Relaxed surfaces of ThWN3 (Pnma)

Miller indices refer to the conventional cell with roughly a = 5.6 Å, b = 7.9 Å, c = 5.6 Å. A slab's termination, or an adsorbate's site, needn't be the most stable one. Unless it was free, the lattice is the bulk crystal's, which may come from another functional.

A (100) slab (24 N, 8 Th and 8 W atoms), relaxed in r2SCAN:
40
Lattice="5.5837 0 0 0 7.9603 0 0 0 26.3484" pbc="T T F"
N 1.026 4.098 8.009
N 1.026 7.843 8.009
Th 0.03 1.99 8.769
N 3.186 5.97 8.79
N 2.544 1.99 8.993
W 2.594 4.053 8.99
W 2.594 7.887 8.99
Th 5.51 5.97 9.168
N 4.491 0.284 10.018
N 4.491 3.696 10.018
N 1.748 4.259 10.671
N 1.748 7.682 10.671
Th 2.892 1.99 11.468
N 5.222 5.97 11.662
N 0.385 1.99 11.753
W 0.007 3.991 11.78
W 0.007 7.949 11.78
Th 2.821 5.97 12.068
N 3.967 0.268 12.933
N 3.967 3.712 12.933
N 1.175 4.248 13.415
N 1.175 7.693 13.415
Th 0.029 1.99 14.281
W 2.799 0.011 14.568
W 2.799 3.969 14.568
N 3.177 5.97 14.595
N 2.43 1.99 14.687
Th 0.101 5.97 14.881
N 4.54 0.279 15.678
N 4.54 3.701 15.678
N 1.699 4.264 16.331
N 1.699 7.677 16.331
Th 2.719 1.99 17.18
W 5.386 0.073 17.358
W 5.386 3.907 17.358
N 5.336 5.97 17.355
N 0.394 1.99 17.559
Th 2.822 5.97 17.579
N 3.818 0.118 18.34
N 3.818 3.862 18.34

A (001) slab (24 N, 8 Th and 8 W atoms), relaxed in r2SCAN:
40
Lattice="5.6291 0 0 0 7.9603 0 0 0 26.2528" pbc="T T F"
N 4.636 0.102 8.023
N 4.636 3.879 8.023
N 2.706 5.97 8.63
Th 0.203 5.97 8.665
W 3.064 4.018 8.95
W 3.064 7.922 8.95
Th 0.229 1.99 8.976
N 2.678 1.99 9.142
N 1.062 4.293 10.068
N 1.062 7.648 10.068
N 3.84 4.186 10.68
N 3.84 7.754 10.68
N 5.489 1.99 11.285
Th 2.496 5.97 11.645
Th 2.972 1.99 11.694
W 5.569 3.993 11.752
W 5.569 7.948 11.752
N 5.6 5.97 12.14
N 1.603 0.301 12.864
N 1.603 3.679 12.864
N 4.418 0.301 13.389
N 4.418 3.679 13.389
N 2.785 5.97 14.113
W 2.755 3.993 14.501
W 2.755 7.948 14.501
Th 0.158 1.99 14.559
Th 5.311 5.97 14.608
N 2.674 1.99 14.968
N 1.025 4.186 15.573
N 1.025 7.754 15.573
N 3.877 4.293 16.185
N 3.877 7.648 16.185
N 5.493 1.99 17.111
Th 3.043 1.99 17.277
W 0.249 4.018 17.303
W 0.249 7.922 17.303
Th 3.018 5.97 17.588
N 5.521 5.97 17.622
N 1.821 0.102 18.23
N 1.821 3.879 18.23

A (121) slab (48 N, 16 Th and 16 W atoms), relaxed in r2SCAN with the first 32 atoms held:
80
Lattice="7.9288 0 0 -0.0642 11.2351 0 0 0 26.5549" pbc="T T F"
N 5.979 2.913 11.412
Th 1.866 0.139 11.768
Th 5.845 0.149 11.757
N 1.982 8.921 11.801
W 0.032 2.843 11.873
W 3.996 2.843 11.873
N 5.946 7.999 11.946
W 0 8.46 11.873
W 3.964 8.46 11.873
Th 2.148 5.536 11.989
Th 6.127 5.546 11.978
N 2.014 2.772 12.334
N 7.601 1.246 13.085
N 4.206 4.479 13.05
N 0.392 6.869 13.081
N 4.283 10.019 13.127
N 7.642 4.103 13.427
N 4.389 1.641 13.469
N 3.604 7.254 13.474
N 7.72 9.644 13.505
N 2.047 0.116 14.221
N 5.979 6.123 14.609
Th 1.848 8.587 14.566
Th 5.798 8.576 14.577
W 0.064 0.045 14.682
W 4.029 0.045 14.682
W 0.032 5.663 14.682
W 3.996 5.663 14.682
Th 2.195 2.749 14.787
Th 6.145 2.738 14.798
N 2.014 5.202 14.754
N 5.946 11.209 15.143
N 3.905 1.856 8.084
N 7.858 3.846 8.104
N 4.051 7.484 8.142
N -0.053 9.427 8.132
N 1.981 5.689 8.755
N 6.065 0.368 8.985
Th 1.957 2.904 8.952
Th 5.927 2.899 9.035
N 2.018 11.007 9.034
W 3.965 0.265 9.098
W 0.094 5.46 9.131
W 3.944 5.86 9.135
Th 2.08 8.448 9.147
W 7.853 11.017 9.084
N 5.94 5.623 9.237
Th 6.017 8.325 9.176
N 0.368 1.656 10.207
N 3.678 4.02 10.186
N 0.161 7.312 10.156
N 4.291 9.656 10.169
N 3.818 1.166 10.744
N 3.738 6.81 10.737
N 0.296 4.54 10.762
N 7.626 10.148 10.758
N 0.243 1.721 15.811
N 4.3 3.974 15.797
N 0.259 7.313 15.818
N 3.7 9.582 15.793
N 3.692 1.231 16.348
N 7.634 4.467 16.386
N 3.835 6.811 16.399
N 0.318 10.102 16.369
N 5.985 8.499 17.318
Th 1.917 5.675 17.408
Th 5.909 5.797 17.378
W 0.053 8.263 17.42
W 3.902 8.663 17.424
W 0.095 2.622 17.457
N 1.978 3.115 17.521
W 4.072 3.106 17.471
Th 5.998 11.223 17.52
N 5.924 2.519 17.57
Th 2.039 11.219 17.603
N 2.015 8.433 17.8
N 4.049 4.696 18.423
N 7.874 6.638 18.413
N 0.156 1.031 18.471
N 4.067 10.277 18.451

A (101) slab (36 N, 12 Th and 12 W atoms), relaxed in r2SCAN:
60
Lattice="7.9603 0 0 0 7.9288 0 0 0 27.5191" pbc="T T F"
N 0.499 7.777 7.83
N 3.481 7.777 7.83
Th 1.99 1.688 8.159
Th 1.99 6.08 8.273
N 1.99 3.856 8.997
N 4.055 1.996 9.528
N 7.886 1.996 9.528
W 4.085 7.923 9.634
W 7.855 7.923 9.634
N 5.97 7.791 9.681
W 0.001 3.873 9.979
W 3.979 3.873 9.979
N 0.22 5.875 9.984
N 3.76 5.875 9.984
N 1.99 0.158 10.082
N 5.97 4.007 10.166
Th 5.97 1.873 11.552
Th 5.97 6.052 11.576
N 4.201 0.24 11.751
N 7.739 0.24 11.751
N 0.416 3.65 11.768
N 3.564 3.65 11.768
Th 1.99 1.631 11.943
Th 1.99 5.789 11.99
N 5.97 3.48 13.445
N 4.319 5.876 13.425
N 7.621 5.876 13.425
N 1.99 7.569 13.544
W 0 3.9 13.76
W 3.98 3.9 13.76
W 0 7.865 13.76
W 3.98 7.865 13.76
N 5.97 0.231 13.975
N 0.339 1.925 14.094
N 3.641 1.925 14.094
N 1.99 4.321 14.074
Th 5.97 2.012 15.529
Th 5.97 6.169 15.576
N 4.396 4.15 15.751
N 7.544 4.15 15.751
N 0.221 7.56 15.768
N 3.759 7.56 15.768
Th 1.99 1.749 15.943
Th 1.99 5.927 15.967
N 1.99 3.794 17.353
N 5.97 7.642 17.437
N 4.2 1.926 17.535
N 7.74 1.926 17.535
W -0.001 3.928 17.54
W 3.981 3.928 17.54
N 1.99 0.009 17.838
W 0.105 7.806 17.885
W 3.875 7.806 17.885
N 0.075 5.805 17.991
N 3.905 5.805 17.991
N 5.97 3.944 18.522
Th 5.97 1.72 19.246
Th 5.97 6.112 19.36
N 4.479 0.023 19.689
N 7.461 0.023 19.689
